Relaxed structures: Im-3m Ta(110) on F-43m CuI(110)

6 cells of Ta(110) on 2 of CuI(110), with [1-1-1] along [001]; the film is strained by +4.9% and +4.9% in the plane and −5.1% along its normal. The learned potential PET-MAD placed the film on the substrate, for up to three pairs of terminations. DFT then relaxed up to 6 Å on each side of the interface, with the rest of the substrate held and the rest of the film rigid, and the same atoms of each slab alone.

The interface (Cu18I18Ta30), relaxed in r2SCAN+rVV10:
66
Lattice="0 5.9851 0 -8.4643 0 0 0 0 43.2" pbc="T T F"
I -6.365 1.431 7.615
I -2.132 1.431 7.615
Cu -4.25 0.667 8.806
Cu -0.018 0.667 8.806
Cu -6.327 2.717 9.797
Cu -2.095 2.717 9.797
I -8.451 4.346 9.93
I -4.219 4.346 9.93
Cu -8.458 5.941 11.931
Cu -4.226 5.941 11.931
I -6.344 1.448 12.053
I -2.112 1.448 12.053
Cu -6.348 2.993 14.127
Cu -2.116 2.993 14.127
I -4.232 4.489 14.127
I 0 4.489 14.127
Cu -4.232 0 16.243
Cu 0 0 16.243
I -6.348 1.496 16.243
I -2.116 1.496 16.243
Cu -6.348 2.993 18.359
Cu -2.116 2.993 18.359
I -4.232 4.489 18.359
I 0 4.489 18.359
Cu -8.355 0.162 20.305
I -2.144 1.405 20.382
Cu -4.344 5.96 20.5
I -6.312 1.63 20.592
Cu -2.014 3.055 22.278
I -0.032 4.635 22.424
I -4.141 4.396 22.578
Cu -6.479 3.117 23.025
I -5.654 1.021 24.59
I -1.772 1.821 24.639
Cu -5.272 3.843 25.042
Cu -7.774 4.305 24.955
Ta -3.74 1.551 26.771
Ta -0.87 0.304 26.897
Ta -6.558 2.583 26.901
Ta -0.89 3.489 26.887
Ta -6.565 5.482 26.895
Ta -3.67 4.522 26.992
Ta -5.102 0.508 29.014
Ta -7.964 1.473 29.031
Ta -2.324 2.479 29.017
Ta -5.131 3.498 29.039
Ta -7.95 4.479 29.064
Ta -2.287 5.479 29.071
Ta -0.899 0.494 31.245
Ta -3.72 1.492 31.245
Ta -6.542 2.489 31.245
Ta -0.899 3.487 31.245
Ta -3.72 4.484 31.245
Ta -6.542 5.482 31.245
Ta -5.131 0.495 33.506
Ta -7.953 1.492 33.506
Ta -2.31 2.49 33.506
Ta -5.131 3.487 33.506
Ta -7.953 4.485 33.506
Ta -2.31 5.482 33.506
Ta -0.899 0.492 35.577
Ta -3.72 1.489 35.577
Ta -6.542 2.487 35.577
Ta -0.899 3.484 35.577
Ta -3.72 4.482 35.577
Ta -6.542 5.479 35.577

The strained slab of Im-3m Ta(110) alone (Ta30), relaxed in r2SCAN+rVV10:
30
Lattice="0 5.9851 0 -8.4643 0 0 0 0 22.4" pbc="T T F"
Ta -0.891 0.495 6.911
Ta -3.713 1.493 6.911
Ta -6.536 2.49 6.911
Ta -0.893 3.488 6.911
Ta -3.713 4.485 6.911
Ta -6.535 5.483 6.911
Ta -5.125 0.496 8.991
Ta -7.946 1.493 8.991
Ta -2.303 2.491 8.991
Ta -5.125 3.488 8.991
Ta -7.946 4.486 8.991
Ta -2.303 5.483 8.991
Ta -0.892 0.496 11.197
Ta -3.714 1.493 11.197
Ta -6.535 2.491 11.197
Ta -0.892 3.488 11.197
Ta -3.714 4.486 11.197
Ta -6.535 5.483 11.197
Ta -5.125 0.496 13.459
Ta -7.946 1.494 13.459
Ta -2.303 2.491 13.459
Ta -5.125 3.489 13.459
Ta -7.946 4.486 13.459
Ta -2.303 5.484 13.459
Ta -0.892 0.493 15.53
Ta -3.714 1.491 15.53
Ta -6.535 2.488 15.53
Ta -0.892 3.486 15.53
Ta -3.714 4.483 15.53
Ta -6.535 5.481 15.53
